Relaxed point defects in CaB2C6 (Cmcm)

Each is one defect in a periodic cell, named by the atoms that it adds and removes. Nearby atoms may have rearranged, and its site needn't be the most stable one. Unless it was free, the lattice is the bulk crystal's, which may come from another functional.

One interstitial B atom (B17C48Ca8, charge -2, atomic moments summing to 0.5 μB), loosely relaxed in r2SCAN:
73
Lattice="5.1623 0 -8.8872 5.1623 0 8.8872 5.1623 -8.9814 0" pbc="T T T"
B 9.012 -8.163 -6.707
C 7.733 -5.971 -6.682
C 10.315 -7.392 -6.649
C 9.027 -5.22 -6.65
B 6.427 -3.675 -6.58
C 5.152 -1.478 -6.615
C 7.731 -2.902 -6.501
C 6.451 -0.733 -6.543
Ca 7.725 -4.558 -4.402
Ca 5.083 -0.051 -4.387
C 2.567 -1.6 -2.789
C 6.448 -8.251 -2.258
C 9.01 -8.251 -2.256
B 3.822 -0.847 -2.286
C 11.607 -8.271 -2.169
C 7.728 -7.525 -2.247
C 10.306 -7.523 -2.194
C 12.892 -7.529 -2.17
C 5.153 -6.107 -2.193
C 7.728 -6.093 -2.202
C 10.306 -6.107 -2.195
B 6.422 -5.331 -2.2
B 9.036 -5.332 -2.202
B 11.584 -5.323 -2.198
C 3.897 -3.792 -2.238
C 6.436 -3.78 -2.216
C 9.022 -3.781 -2.218
C 5.161 -3.054 -2.242
C 10.297 -3.053 -2.241
C 7.729 -3.034 -2.202
C 5.156 -1.618 -2.248
C 7.728 -1.62 -2.162
B 6.449 -0.843 -2.177
B 9.007 -0.843 -2.175
B 2.567 -1.626 -1.191
Ca 7.734 -4.506 0.002
Ca 2.565 -4.204 -0.017
Ca 0.258 -0.184 -0.022
Ca 4.884 -0.187 -0.026
B 11.615 -8.166 2.181
C 10.312 -7.392 2.238
C 12.893 -7.386 2.174
C 5.149 -5.959 2.237
C 10.314 -5.96 2.236
C 6.434 -5.222 2.244
C 9.029 -5.22 2.244
C 11.597 -5.222 2.237
B 6.427 -3.674 2.214
B 9.038 -3.671 2.214
C 7.731 -2.897 2.185
C 7.734 -1.467 2.187
C 6.445 -0.735 2.203
C 9.018 -0.732 2.204
B 6.456 -8.163 2.306
B 9.009 -8.161 2.306
C 7.731 -7.383 2.307
C 7.734 -5.966 2.268
B 3.876 -3.673 2.309
C 5.151 -2.895 2.257
C 10.314 -2.895 2.257
C 5.15 -1.478 2.271
C 3.85 -0.731 2.344
C 2.571 -1.473 2.38
Ca 7.733 -4.323 4.507
Ca 5.215 -0.061 4.499
C 6.401 -3.791 6.649
C 5.141 -1.617 6.643
B 6.474 -0.847 6.603
C 9.014 -8.272 6.717
C 10.313 -7.523 6.692
C 7.729 -6.098 6.698
B 9.035 -5.325 6.691
C 7.73 -2.985 6.685

One interstitial C atom (B16C49Ca8, charge +2), loosely relaxed in r2SCAN:
73
Lattice="5.1623 0 -8.8872 5.1623 0 8.8872 5.1623 -8.9814 0" pbc="T T T"
B 9.036 -8.162 -6.673
C 10.339 -7.392 -6.672
C 7.76 -5.963 -6.665
C 9.062 -5.229 -6.669
B 6.45 -3.664 -6.668
C 7.749 -2.889 -6.676
C 5.177 -1.475 -6.673
C 6.471 -0.73 -6.678
Ca 10.35 -8.977 -4.426
Ca 7.839 -4.392 -4.395
C 5.178 -6.074 -2.265
B 6.451 -5.298 -2.26
C 3.896 -3.742 -2.26
C 6.46 -3.742 -2.257
C 5.176 -3.008 -2.274
C 5.177 -1.579 -2.283
B 3.869 -0.806 -2.265
B 6.485 -0.806 -2.258
C 6.475 -8.236 -2.23
C 9.04 -8.234 -2.241
C 11.641 -8.234 -2.236
C 7.756 -7.499 -2.234
C 10.339 -7.492 -2.222
C 12.923 -7.499 -2.226
C 7.759 -6.066 -2.226
C 10.34 -6.077 -2.188
B 9.066 -5.3 -2.187
B 11.612 -5.299 -2.19
C 9.059 -3.743 -2.181
C 7.758 -2.996 -2.218
C 10.339 -3.006 -2.173
C 2.598 -1.582 -2.233
C 7.757 -1.582 -2.223
B 9.029 -0.808 -2.195
Ca 2.661 -4.405 -0.054
Ca 5.169 -0.082 -0.069
Ca 5.183 -8.971 -0.035
Ca 7.681 -4.411 -0.046
C 5.18 -2.909 1.484
B 6.481 -8.162 2.213
B 9.036 -8.165 2.211
B 11.642 -8.167 2.213
C 7.755 -7.385 2.214
C 10.339 -7.389 2.215
C 12.921 -7.385 2.218
C 5.176 -5.967 2.222
C 7.755 -5.963 2.222
C 10.337 -5.952 2.219
C 6.451 -5.232 2.226
C 9.051 -5.218 2.223
C 11.624 -5.219 2.223
B 3.907 -3.664 2.214
B 6.444 -3.665 2.225
B 9.064 -3.662 2.221
C 7.764 -2.89 2.223
C 10.338 -2.885 2.219
C 2.58 -1.461 2.209
C 5.176 -1.491 2.215
C 7.775 -1.462 2.214
C 3.863 -0.731 2.209
C 6.488 -0.733 2.21
C 9.043 -0.73 2.213
C 5.175 -2.9 2.948
Ca 7.698 -4.412 4.489
Ca 5.163 -0.091 4.493
C 10.339 -7.489 6.646
B 9.065 -5.299 6.634
C 9.042 -8.237 6.663
C 7.758 -6.066 6.66
C 6.458 -3.743 6.696
C 7.757 -2.996 6.66
C 5.178 -1.577 6.714
B 6.486 -0.807 6.684

One interstitial C atom (B16C49Ca8, charge -2), loosely relaxed in r2SCAN:
73
Lattice="5.1623 0 -8.8872 5.1623 0 8.8872 5.1623 -8.9814 0" pbc="T T T"
B 9.026 -8.143 -6.67
C 10.334 -7.383 -6.67
C 7.762 -5.949 -6.671
C 9.058 -5.224 -6.664
B 6.457 -3.654 -6.671
C 7.746 -2.871 -6.666
C 5.174 -1.461 -6.67
C 6.462 -0.714 -6.67
Ca 10.345 -8.948 -4.473
Ca 7.952 -4.356 -4.507
C 5.181 -6.09 -2.297
B 6.459 -5.312 -2.296
C 3.896 -3.76 -2.298
C 6.466 -3.761 -2.296
C 5.18 -3.025 -2.311
C 5.18 -1.595 -2.295
B 3.875 -0.819 -2.256
B 6.484 -0.82 -2.256
C 6.478 -8.252 -2.237
C 9.046 -8.252 -2.216
C 11.641 -8.253 -2.214
C 7.761 -7.514 -2.227
C 10.343 -7.506 -2.188
C 12.923 -7.513 -2.226
C 7.762 -6.082 -2.226
C 10.343 -6.09 -2.154
B 9.063 -5.311 -2.157
B 11.621 -5.312 -2.155
C 9.058 -3.76 -2.16
C 7.761 -3.014 -2.227
C 2.6 -1.597 -2.227
C 7.762 -1.597 -2.228
B 9.038 -0.819 -2.2
C 10.342 -3.024 -2.146
Ca 5.171 -8.951 0.02
Ca 7.555 -4.353 0.053
Ca 2.806 -4.342 0.06
Ca 5.178 -0.204 0.053
C 5.17 -2.895 1.421
B 9.034 -8.158 2.215
B 11.64 -8.156 2.212
B 6.482 -8.14 2.215
C 7.753 -7.373 2.215
C 10.336 -7.383 2.216
C 12.92 -7.371 2.215
C 7.747 -5.952 2.214
C 5.176 -5.948 2.22
C 10.334 -5.949 2.216
C 6.453 -5.219 2.217
C 9.048 -5.208 2.216
C 11.62 -5.208 2.217
B 9.056 -3.653 2.213
B 3.95 -3.613 2.224
B 6.396 -3.609 2.213
C 7.764 -2.871 2.21
C 10.337 -2.876 2.217
C 5.173 -1.544 2.223
C 2.569 -1.444 2.219
C 7.776 -1.445 2.214
C 3.843 -0.718 2.218
C 6.503 -0.715 2.217
C 9.048 -0.717 2.218
C 5.172 -2.892 3.003
Ca 7.548 -4.344 4.375
Ca 5.176 -0.185 4.381
C 9.045 -8.252 6.649
C 10.342 -7.506 6.624
B 9.063 -5.312 6.589
C 7.762 -6.081 6.661
C 6.465 -3.76 6.73
C 7.761 -3.014 6.661
C 5.181 -1.593 6.724
B 6.485 -0.819 6.689

One interstitial C atom (B16C49Ca8, charge +1, atomic moments summing to 0.5 μB), loosely relaxed in r2SCAN:
73
Lattice="5.1623 0 -8.8872 5.1623 0 8.8872 5.1623 -8.9814 0" pbc="T T T"
B 9.033 -8.156 -6.672
C 10.339 -7.393 -6.671
C 7.762 -5.955 -6.668
C 9.065 -5.228 -6.669
B 6.456 -3.655 -6.67
C 7.756 -2.884 -6.672
C 5.178 -1.469 -6.672
C 6.472 -0.723 -6.673
Ca 10.345 -8.954 -4.43
Ca 7.844 -4.394 -4.413
C 5.178 -6.08 -2.271
B 6.451 -5.303 -2.264
C 3.895 -3.749 -2.267
C 6.459 -3.748 -2.267
C 5.176 -3.013 -2.283
C 5.177 -1.583 -2.29
B 3.868 -0.811 -2.264
B 6.485 -0.811 -2.259
C 6.476 -8.241 -2.234
C 9.042 -8.241 -2.228
C 11.638 -8.242 -2.224
C 7.758 -7.504 -2.23
C 10.339 -7.495 -2.206
C 12.919 -7.504 -2.227
C 7.758 -6.072 -2.226
C 10.339 -6.08 -2.182
B 9.064 -5.303 -2.186
B 11.613 -5.303 -2.188
C 9.058 -3.749 -2.182
C 7.757 -3.002 -2.224
C 10.339 -3.012 -2.169
C 2.596 -1.588 -2.23
C 7.759 -1.588 -2.225
B 9.031 -0.81 -2.194
Ca 5.179 -8.952 -0.027
Ca 2.675 -4.396 -0.037
Ca 7.671 -4.401 -0.035
Ca 5.17 -0.146 -0.038
C 5.18 -2.897 1.473
B 6.483 -8.156 2.214
B 9.036 -8.159 2.215
B 11.641 -8.16 2.214
C 7.755 -7.376 2.215
C 10.338 -7.377 2.216
C 12.921 -7.375 2.217
C 5.178 -5.968 2.218
C 7.755 -5.955 2.218
C 10.338 -5.942 2.217
C 6.451 -5.23 2.221
C 9.053 -5.208 2.218
C 11.625 -5.209 2.219
B 3.918 -3.659 2.215
B 6.435 -3.659 2.218
B 9.061 -3.655 2.217
C 7.76 -2.884 2.217
C 10.339 -2.879 2.217
C 5.175 -1.512 2.217
C 2.586 -1.448 2.215
C 7.769 -1.449 2.215
C 3.856 -0.719 2.214
C 6.494 -0.721 2.214
C 9.042 -0.723 2.215
C 5.178 -2.892 2.96
Ca 7.676 -4.401 4.472
Ca 5.171 -0.149 4.468
C 10.339 -7.496 6.636
B 9.065 -5.303 6.624
C 9.041 -8.241 6.656
C 7.759 -6.072 6.661
C 6.459 -3.748 6.702
C 7.757 -3.001 6.66
C 5.177 -1.582 6.721
B 6.484 -0.81 6.69

One interstitial C atom (B16C49Ca8, charge -1, atomic moments summing to 0.5 μB), loosely relaxed in r2SCAN:
73
Lattice="5.1623 0 -8.8872 5.1623 0 8.8872 5.1623 -8.9814 0" pbc="T T T"
B 9.026 -8.148 -6.67
C 10.336 -7.391 -6.671
C 7.762 -5.949 -6.67
C 9.067 -5.228 -6.669
B 6.457 -3.653 -6.671
C 7.75 -2.875 -6.669
C 5.176 -1.462 -6.67
C 6.468 -0.714 -6.671
Ca 10.343 -8.944 -4.456
Ca 7.898 -4.367 -4.483
C 5.179 -6.087 -2.289
B 6.455 -5.308 -2.284
C 3.894 -3.755 -2.287
C 6.464 -3.756 -2.286
C 5.178 -3.021 -2.302
C 5.179 -1.591 -2.296
B 3.873 -0.815 -2.259
B 6.483 -0.817 -2.257
C 6.477 -8.248 -2.238
C 9.044 -8.247 -2.216
C 11.641 -8.249 -2.214
C 7.76 -7.509 -2.227
C 10.342 -7.504 -2.19
C 12.921 -7.507 -2.226
C 7.76 -6.076 -2.226
C 10.341 -6.088 -2.163
B 9.064 -5.307 -2.17
B 11.617 -5.308 -2.169
C 9.057 -3.755 -2.17
C 7.759 -3.007 -2.228
C 10.341 -3.021 -2.154
C 2.598 -1.591 -2.227
C 7.761 -1.592 -2.227
B 9.036 -0.815 -2.196
Ca 5.174 -8.946 0.003
Ca 2.741 -4.359 0.031
Ca 7.612 -4.361 0.029
Ca 5.176 -0.216 0.031
C 5.171 -2.898 1.438
B 9.037 -8.159 2.216
B 11.641 -8.158 2.215
B 6.484 -8.145 2.216
C 7.757 -7.374 2.216
C 10.338 -7.375 2.216
C 12.919 -7.368 2.216
C 5.182 -5.96 2.217
C 7.751 -5.954 2.217
C 10.334 -5.939 2.216
C 6.453 -5.22 2.218
C 9.049 -5.205 2.216
C 11.622 -5.206 2.216
B 9.058 -3.651 2.214
B 3.935 -3.634 2.217
B 6.411 -3.627 2.214
C 7.762 -2.876 2.214
C 10.339 -2.875 2.217
C 5.173 -1.543 2.22
C 2.579 -1.443 2.219
C 7.768 -1.444 2.216
C 3.848 -0.717 2.218
C 6.498 -0.715 2.217
C 9.044 -0.718 2.217
C 5.172 -2.897 2.986
Ca 7.612 -4.36 4.404
Ca 5.177 -0.203 4.404
C 9.042 -8.248 6.65
C 10.34 -7.503 6.625
B 9.064 -5.307 6.603
C 7.76 -6.075 6.661
C 6.464 -3.756 6.719
C 7.759 -3.007 6.66
C 5.179 -1.591 6.726
B 6.483 -0.815 6.691

Ca in place of one B atom (B15C48Ca9, charge +1), loosely relaxed in r2SCAN:
72
Lattice="5.1623 0 -8.8872 5.1623 0 8.8872 5.1623 -8.9814 0" pbc="T T T"
Ca 7.786 -4.526 -8.744
C 6.391 -0.86 -7.157
B 9.226 -8.071 -6.742
C 5.174 -1.494 -6.731
C 7.75 -5.921 -6.544
C 9.038 -5.142 -6.477
B 6.397 -3.677 -6.474
C 7.695 -2.892 -6.518
Ca 10.797 -8.96 -4.686
Ca 7.81 -4.486 -4.291
C 6.52 -8.254 -2.438
C 9.095 -8.252 -2.38
B 3.927 -0.822 -2.361
C 11.688 -8.249 -2.312
C 7.805 -7.524 -2.326
C 10.385 -7.504 -2.322
C 12.968 -7.51 -2.277
C 2.643 -1.596 -2.274
C 5.228 -1.594 -2.257
B 9.083 -0.809 -2.308
C 5.217 -6.101 -2.186
C 10.382 -6.092 -2.187
C 10.391 -3.029 -2.163
C 7.808 -1.597 -2.157
B 6.528 -0.82 -2.243
C 7.797 -6.101 -2.104
B 6.486 -5.324 -2.123
B 11.659 -5.314 -2.145
C 3.938 -3.755 -2.079
C 6.499 -3.765 -2.073
C 5.219 -3.021 -2.132
C 7.794 -3.021 -2.061
B 9.108 -5.328 -2.043
C 9.098 -3.769 -2.001
Ca 10.336 -8.866 -0.092
Ca 9.333 -1.957 0.012
Ca 6.315 -8.105 0.073
Ca 7.526 -4.698 0.158
C 3.723 -0.653 2.037
C 7.724 -2.756 2.116
C 2.488 -1.496 2.054
C 5.086 -1.339 2.109
C 7.741 -1.316 2.138
C 6.425 -0.61 2.102
C 9.077 -0.638 2.142
B 8.708 -8.089 2.154
B 11.599 -8.061 2.152
C 10.161 -7.331 2.203
C 12.985 -7.324 2.193
C 5.526 -7.18 2.296
C 7.27 -7.203 2.283
C 10.239 -5.914 2.327
B 8.985 -3.615 2.293
B 6.403 -3.466 2.282
C 5.104 -2.741 2.257
C 5.209 -5.792 2.408
C 7.607 -5.817 2.402
C 8.954 -5.161 2.354
C 11.566 -5.216 2.39
B 3.868 -3.591 2.382
C 10.281 -2.892 2.406
C 6.408 -4.975 2.452
Ca 10.286 -8.977 4.317
Ca 7.808 -4.263 4.557
B 6.525 -0.824 6.53
C 9.087 -8.247 6.572
C 10.38 -7.515 6.569
C 5.222 -1.6 6.565
C 7.804 -6.078 6.691
B 9.104 -5.309 6.753
C 6.508 -3.757 6.804
C 7.804 -3.003 6.776

Ca in place of one B atom (B15C48Ca9, charge +3), loosely relaxed in r2SCAN:
72
Lattice="5.1623 0 -8.8872 5.1623 0 8.8872 5.1623 -8.9814 0" pbc="T T T"
C 6.418 -0.917 -7.148
B 9.225 -8.084 -6.694
C 5.16 -1.474 -6.679
C 7.764 -5.928 -6.572
B 6.421 -3.687 -6.589
C 7.721 -2.912 -6.623
C 9.054 -5.175 -6.536
Ca 10.598 -8.921 -4.492
Ca 7.844 -4.454 -4.314
C 6.513 -8.237 -2.416
C 9.082 -8.237 -2.302
C 7.793 -7.507 -2.303
C 10.375 -7.489 -2.255
B 3.91 -0.806 -2.276
B 9.07 -0.79 -2.302
C 11.678 -8.232 -2.246
C 12.958 -7.496 -2.239
C 5.208 -6.081 -2.219
C 10.371 -6.075 -2.171
B 6.477 -5.306 -2.177
B 11.648 -5.299 -2.156
C 5.21 -3.006 -2.16
C 10.382 -3.013 -2.188
C 2.63 -1.581 -2.231
C 5.217 -1.574 -2.22
C 7.798 -1.581 -2.153
B 6.519 -0.805 -2.201
C 7.787 -6.08 -2.122
B 9.097 -5.308 -2.053
C 3.929 -3.74 -2.137
C 6.487 -3.747 -2.123
C 7.782 -3.004 -2.092
C 9.087 -3.75 -2.034
Ca 10.364 -8.857 -0.049
Ca 6.291 -8.011 0.027
Ca 9.314 -1.921 -0.029
Ca 7.503 -4.649 0.078
Ca 2.65 -4.549 0.057
C 2.54 -1.488 2.086
C 3.76 -0.673 2.104
B 8.731 -8.098 2.219
B 11.612 -8.075 2.199
C 10.176 -7.35 2.237
C 12.996 -7.34 2.229
C 7.741 -2.78 2.174
C 5.107 -1.356 2.159
C 7.747 -1.333 2.194
C 9.073 -0.657 2.185
C 6.437 -0.624 2.172
C 7.295 -7.26 2.323
C 5.531 -7.242 2.341
C 7.621 -5.854 2.334
C 10.248 -5.928 2.298
C 8.972 -5.19 2.302
C 11.583 -5.217 2.326
B 3.892 -3.617 2.308
B 8.997 -3.628 2.252
B 6.419 -3.502 2.277
C 10.308 -2.895 2.309
C 5.124 -2.77 2.251
C 5.224 -5.835 2.359
C 6.421 -5.019 2.364
Ca 10.319 -8.962 4.381
Ca 7.779 -4.364 4.543
C 9.079 -8.23 6.608
C 10.373 -7.495 6.57
C 5.21 -1.584 6.553
B 6.515 -0.812 6.561
C 7.794 -6.064 6.69
B 9.097 -5.293 6.713
C 7.792 -2.994 6.744
C 6.497 -3.743 6.765

Ca in place of one B atom (B15C48Ca9, charge +2, atomic moments summing to 0.6 μB), loosely relaxed in r2SCAN:
72
Lattice="5.1623 0 -8.8872 5.1623 0 8.8872 5.1623 -8.9814 0" pbc="T T T"
Ca 7.804 -4.573 -8.804
C 6.421 -0.909 -6.993
B 9.226 -8.066 -6.738
C 5.137 -1.466 -6.68
C 7.76 -5.916 -6.572
B 6.415 -3.667 -6.57
C 7.719 -2.898 -6.615
C 9.051 -5.153 -6.524
Ca 10.599 -8.903 -4.548
Ca 7.82 -4.456 -4.321
C 6.516 -8.248 -2.429
C 9.09 -8.247 -2.323
C 11.684 -8.241 -2.273
C 7.8 -7.518 -2.315
C 10.382 -7.496 -2.274
C 12.964 -7.503 -2.258
B 3.917 -0.817 -2.302
B 9.078 -0.799 -2.281
C 5.215 -6.092 -2.209
C 10.377 -6.083 -2.176
B 6.483 -5.315 -2.169
B 11.653 -5.306 -2.161
C 5.213 -3.016 -2.151
C 10.385 -3.021 -2.158
C 2.636 -1.589 -2.239
C 5.222 -1.586 -2.238
C 7.802 -1.591 -2.155
B 6.523 -0.813 -2.225
C 7.793 -6.093 -2.127
B 9.101 -5.319 -2.054
C 3.934 -3.751 -2.112
C 6.493 -3.76 -2.109
C 7.786 -3.015 -2.083
C 9.09 -3.762 -2.018
Ca 10.37 -8.88 -0.06
Ca 6.306 -8.181 0.026
Ca 9.251 -1.964 0.009
Ca 7.493 -4.709 0.115
C 7.728 -2.765 2.145
C 2.554 -1.473 2.113
C 3.766 -0.643 2.1
B 8.738 -8.08 2.177
B 11.611 -8.061 2.18
C 10.179 -7.326 2.217
C 12.992 -7.323 2.201
C 5.112 -1.346 2.152
C 7.74 -1.326 2.178
C 6.437 -0.612 2.151
C 9.065 -0.628 2.178
C 5.537 -7.211 2.272
C 7.287 -7.228 2.255
C 10.253 -5.906 2.298
C 8.966 -5.165 2.319
C 11.58 -5.206 2.34
B 3.887 -3.601 2.321
B 8.989 -3.617 2.256
B 6.412 -3.485 2.282
C 10.294 -2.887 2.308
C 5.122 -2.751 2.265
C 5.22 -5.813 2.364
C 7.62 -5.835 2.364
C 6.419 -5 2.413
Ca 10.289 -8.964 4.358
Ca 7.798 -4.299 4.544
C 9.084 -8.24 6.602
C 10.376 -7.506 6.575
C 5.217 -1.59 6.592
B 6.521 -0.818 6.55
C 7.798 -6.072 6.677
B 9.101 -5.304 6.72
C 6.502 -3.75 6.784
C 7.799 -3.001 6.765

Ca in place of one C atom (B16C47Ca9, charge +2), relaxed in r2SCAN:
72
Lattice="5.1623 0 -8.8872 5.1623 0 8.8872 5.1623 -8.9814 0" pbc="T T T"
B 9.007 -8.113 -6.706
C 10.322 -7.36 -6.722
C 9.078 -5.165 -6.684
C 5.16 -1.429 -6.697
C 6.472 -0.686 -6.714
C 7.752 -5.889 -6.618
B 6.495 -3.586 -6.593
C 7.886 -2.828 -6.595
Ca 5.162 -0.054 -4.486
Ca 7.734 -4.517 -4.375
C 6.463 -8.314 -2.258
C 9.03 -8.312 -2.29
C 11.622 -8.312 -2.285
C 7.745 -7.578 -2.251
C 10.325 -7.566 -2.34
C 10.326 -6.15 -2.311
B 9.053 -5.375 -2.261
C 5.163 -3.092 -2.331
C 5.164 -1.658 -2.315
C 12.905 -7.578 -2.244
C 5.164 -6.158 -2.172
C 7.749 -6.148 -2.2
B 11.598 -5.374 -2.248
C 3.88 -3.826 -2.174
C 6.449 -3.828 -2.179
C 9.046 -3.822 -2.195
C 7.749 -3.074 -2.154
C 10.325 -3.084 -2.191
C 2.586 -1.661 -2.161
C 7.742 -1.661 -2.151
B 3.862 -0.88 -2.231
B 6.463 -0.88 -2.225
B 9.018 -0.881 -2.2
B 6.438 -5.382 -2.143
Ca 10.322 -8.42 -0.02
Ca 8.063 -4.705 0.028
Ca 12.611 -4.666 0.032
Ca 5.208 -2.96 0.044
C 5.158 -1.255 1.832
C 3.873 -0.632 2.143
C 6.445 -0.633 2.141
B 6.475 -8.113 2.183
C 5.161 -5.947 2.187
C 6.405 -5.166 2.21
C 10.321 -2.84 2.238
C 2.614 -1.389 2.187
C 7.705 -1.39 2.184
C 9.007 -0.686 2.17
B 9.019 -8.058 2.312
B 11.624 -8.057 2.312
C 7.731 -7.306 2.277
C 10.321 -7.287 2.331
C 12.913 -7.307 2.276
C 7.731 -5.89 2.276
C 10.322 -5.857 2.342
C 9.021 -5.134 2.336
C 11.623 -5.133 2.329
B 8.986 -3.587 2.296
C 7.594 -2.829 2.293
B 4.063 -3.63 2.365
B 6.259 -3.634 2.374
Ca 5.161 -0.284 4.402
Ca 7.752 -4.523 4.519
C 9.027 -8.313 6.631
C 10.325 -7.571 6.635
C 7.741 -6.148 6.701
C 6.444 -3.821 6.696
C 7.739 -3.074 6.732
C 5.163 -1.654 6.692
B 6.469 -0.881 6.683
B 9.051 -5.381 6.751
Ca 10.325 -8.961 8.854

Ca in place of one C atom (B16C47Ca9, charge +4), loosely relaxed in r2SCAN:
72
Lattice="5.1623 0 -8.8872 5.1623 0 8.8872 5.1623 -8.9814 0" pbc="T T T"
B 9.009 -8.139 -6.672
C 10.322 -7.384 -6.651
B 6.46 -3.644 -6.652
C 7.817 -2.863 -6.689
C 5.159 -1.469 -6.692
C 6.469 -0.728 -6.691
C 7.736 -5.934 -6.621
C 9.07 -5.212 -6.637
Ca 7.643 -4.485 -4.354
Ca 5.167 -0.088 -4.42
C 10.324 -7.537 -2.366
C 10.325 -6.123 -2.372
C 9.029 -8.283 -2.286
C 11.621 -8.283 -2.276
B 9.053 -5.347 -2.318
B 11.596 -5.347 -2.305
C 5.161 -3.07 -2.334
C 5.163 -1.632 -2.314
C 6.464 -8.286 -2.202
C 7.745 -7.551 -2.236
C 12.903 -7.55 -2.226
C 7.749 -6.122 -2.216
C 3.881 -3.8 -2.165
C 6.447 -3.801 -2.168
C 9.045 -3.792 -2.238
C 10.324 -3.055 -2.228
C 7.75 -3.048 -2.155
B 3.861 -0.852 -2.207
B 6.463 -0.851 -2.196
B 9.015 -0.856 -2.177
C 5.163 -6.129 -2.128
B 6.437 -5.356 -2.127
C 2.586 -1.635 -2.135
C 7.739 -1.635 -2.117
Ca 10.307 -8.305 -0.063
Ca 8.063 -4.72 -0.045
Ca 12.614 -4.675 -0.043
Ca 5.252 -2.75 -0.013
B 6.472 -8.14 2.217
C 7.737 -7.348 2.24
C 12.906 -7.348 2.236
B 3.887 -3.7 2.239
B 9.02 -3.645 2.233
C 7.663 -2.863 2.193
C 10.32 -2.874 2.22
C 2.573 -1.432 2.191
C 7.747 -1.433 2.184
C 5.158 -1.319 2.159
C 3.88 -0.698 2.188
C 6.438 -0.699 2.18
C 9.011 -0.73 2.193
B 9.02 -8.101 2.279
B 11.621 -8.1 2.271
C 10.32 -7.343 2.338
C 5.159 -5.975 2.252
C 7.745 -5.936 2.271
C 10.321 -5.908 2.324
C 6.411 -5.214 2.254
C 9.031 -5.185 2.297
C 11.611 -5.183 2.291
B 6.436 -3.706 2.251
Ca 7.842 -4.491 4.538
Ca 5.167 -0.022 4.533
C 9.023 -8.285 6.688
C 10.324 -7.54 6.702
C 7.739 -6.121 6.685
C 6.443 -3.791 6.651
C 7.736 -3.047 6.726
C 5.162 -1.625 6.681
B 6.471 -0.856 6.705
B 9.05 -5.355 6.765
Ca 5.164 -0.007 8.839

Ca in place of one C atom (B16C47Ca9, charge -2, atomic moments summing to 1 μB), relaxed in r2SCAN:
72
Lattice="5.1623 0 -8.8872 5.1623 0 8.8872 5.1623 -8.9814 0" pbc="T T T"
C 7.735 -2.842 -6.822
C 6.405 -0.673 -6.767
B 9.018 -8.104 -6.654
B 6.436 -3.626 -6.651
C 5.148 -1.432 -6.735
C 10.306 -7.325 -6.568
C 7.733 -5.925 -6.471
C 9.017 -5.173 -6.482
Ca 5.142 -0.142 -4.501
Ca 7.74 -4.314 -4.339
C 6.456 -8.276 -2.37
C 9.024 -8.272 -2.356
C 11.625 -8.272 -2.365
C 10.323 -7.527 -2.391
C 7.734 -7.539 -2.328
C 12.913 -7.539 -2.331
B 9.025 -0.844 -2.326
C 5.162 -6.12 -2.172
C 7.741 -6.103 -2.234
C 10.325 -6.111 -2.239
B 9.05 -5.335 -2.171
B 11.598 -5.334 -2.178
C 2.578 -1.623 -2.216
C 7.747 -1.623 -2.222
B 3.856 -0.835 -2.208
B 6.467 -0.835 -2.221
B 6.437 -5.339 -2.118
C 9.042 -3.784 -2.069
C 5.162 -3.044 -2.073
C 7.748 -3.034 -2.067
C 10.323 -3.043 -2.117
C 5.163 -1.606 -2.144
C 3.876 -3.784 -2.004
C 6.45 -3.784 -2.011
Ca 5.174 -8.921 -0.07
Ca 10.345 -8.398 -0.066
Ca 12.766 -4.806 0.148
Ca 7.87 -4.799 0.154
Ca 5.147 -2.289 0.535
C 3.676 -0.613 1.584
C 6.591 -0.643 1.734
C 2.517 -1.372 1.922
B 8.949 -8.113 2.025
C 7.77 -1.387 2.011
B 11.649 -8.126 2.101
C 9.048 -0.678 2.131
B 6.43 -8.1 2.236
C 10.302 -7.356 2.162
C 10.311 -2.854 2.203
C 7.724 -2.849 2.162
C 7.709 -7.329 2.304
C 12.9 -7.335 2.321
B 9.028 -3.629 2.265
C 5.145 -5.894 2.418
C 7.72 -5.923 2.422
C 10.308 -5.931 2.353
C 6.435 -5.172 2.424
C 9.026 -5.182 2.408
C 11.594 -5.179 2.407
B 3.863 -3.603 2.416
B 6.423 -3.608 2.468
C 5.137 -2.986 2.92
Ca 5.083 -0.712 3.857
Ca 7.759 -4.314 4.562
C 9.031 -8.276 6.518
C 10.324 -7.531 6.547
C 5.163 -1.618 6.64
B 6.461 -0.843 6.556
C 7.745 -6.103 6.651
B 9.048 -5.34 6.775
C 6.444 -3.783 6.817
C 7.737 -3.033 6.824
